Relaxed crystal structures

Co2IrO4 (Imma), relaxed in r2SCAN+U:
{"group": "Imma", "cell": {"a": 5.894, "b": 6.2, "c": 8.487}, "sites": [["Ir", "4a", 0, 0, 0], ["Co", "4d", 0.25, 0.25, 0.75], ["Co", "4e", 0, 0.25, 0.3602], ["O", "8h", 0, -0.0165, 0.2341], ["O", "8i", 0.2246, 0.25, 0.0013]]}

Co2IrO4 (Imma), relaxed in r2SCAN+U:
{"group": "Imma", "cell": {"a": 5.893, "b": 12.483, "c": 8.459}, "sites": [["Ir", "4a", 0, 0, 0], ["Ir", "4e", 0, 0.25, 0.9806], ["Co", "8g", 0.25, 0.1286, 0.25], ["Co", "8h", 0, 0.1171, 0.6365], ["O", "4e", 0, 0.25, 0.2213], ["O", "4e", 0, 0.25, 0.7528], ["O", "8h", 0, 0.0131, 0.2347], ["O", "16j", 0.2229, 0.1248, 0.9969]]}

Co2IrO4 (Pnnm), relaxed in r2SCAN+U:
{"group": "Pnnm", "cell": {"a": 4.795, "b": 10.248, "c": 3.184}, "sites": [["Ir", "2a", 0, 0, 0], ["Co", "4g", 0.9525, 0.3308, 0], ["O", "4g", 0.2047, 0.1734, 0], ["O", "4g", 0.2683, 0.4522, 0]]}

Co2IrO4 (Pmn21), relaxed in r2SCAN+U:
{"group": "Pmn2_1", "cell": {"a": 3.18, "b": 54.292, "c": 4.572}, "sites": [["Ir", "2a", 0, 0.1825, 0], ["Ir", "2a", 0, 0.1013, 0.0023], ["Ir", "2a", 0, 0.0203, 0.0027], ["Ir", "2a", 0, 0.9392, 0.0033], ["Ir", "2a", 0, 0.858, 0.0048], ["Co", "2a", 0, 0.7819, 0.9756], ["Co", "2a", 0, 0.2455, -0.0244], ["Co", "2a", 0, 0.723, -0.0295], ["Co", "2a", 0, 0.3059, -0.0268], ["Co", "2a", 0, 0.6638, -0.0282], ["Co", "2a", 0, 0.3658, -0.0275], ["Co", "2a", 0, 0.6043, -0.0279], ["Co", "2a", 0, 0.4254, -0.0277], ["Co", "2a", 0, 0.5447, -0.0278], ["Co", "2a", 0, 0.4851, -0.0278], ["O", "2a", 0, 0.215, 0.2311], ["O", "2a", 0, 0.1561, 0.7076], ["O", "2a", 0, 0.1268, 0.309], ["O", "2a", 0, 0.0764, 0.6927], ["O", "2a", 0, 0.0451, 0.3144], ["O", "2a", 0, 0.9955, 0.6908], ["O", "2a", 0, 0.9641, 0.3143], ["O", "2a", 0, 0.9142, 0.6937], ["O", "2a", 0, 0.8834, 0.3096], ["O", "2a", 0, 0.8316, 0.7095], ["O", "2a", 0, 0.8042, 0.2943], ["O", "2a", 0, 0.7522, 0.2236], ["O", "2a", 0, 0.2758, 0.2172], ["O", "2a", 0, 0.6935, 0.2197], ["O", "2a", 0, 0.3359, 0.2183], ["O", "2a", 0, 0.6341, 0.219], ["O", "2a", 0, 0.3956, 0.2186], ["O", "2a", 0, 0.5745, 0.2188], ["O", "2a", 0, 0.4553, 0.2187], ["O", "2a", 0, 0.5149, 0.2187]]}

Co2IrO4 (Pbca), relaxed in r2SCAN+U:
{"group": "Pbca", "cell": {"a": 11.181, "b": 5.097, "c": 5.485}, "sites": [["Ir", "4a", 0, 0, 0], ["Co", "8c", 0.1858, 0.474, 0.8845], ["O", "8c", 0.1725, 0.1333, 1.035], ["O", "8c", 0.0573, 0.7889, 0.2915]]}

Co2IrO4 (P-4m2), relaxed in r2SCAN+U:
{"group": "P-4m2", "cell": {"a": 6.108, "c": 8.261}, "sites": [["Ir", "4j", 0.2501, 0, 0.3779], ["Co", "4k", 0.2542, 0.5, 0.8809], ["Co", "1a", 0, 0, 0], ["Co", "1c", 0.5, 0.5, 0.5], ["Co", "2g", 0, 0.5, 0.2277], ["O", "4j", 0.2711, 0, 0.1393], ["O", "4j", 0.2251, 0, 0.6293], ["O", "4k", 0.2152, 0.5, 0.616], ["O", "4k", 0.2759, 0.5, 0.1277]]}
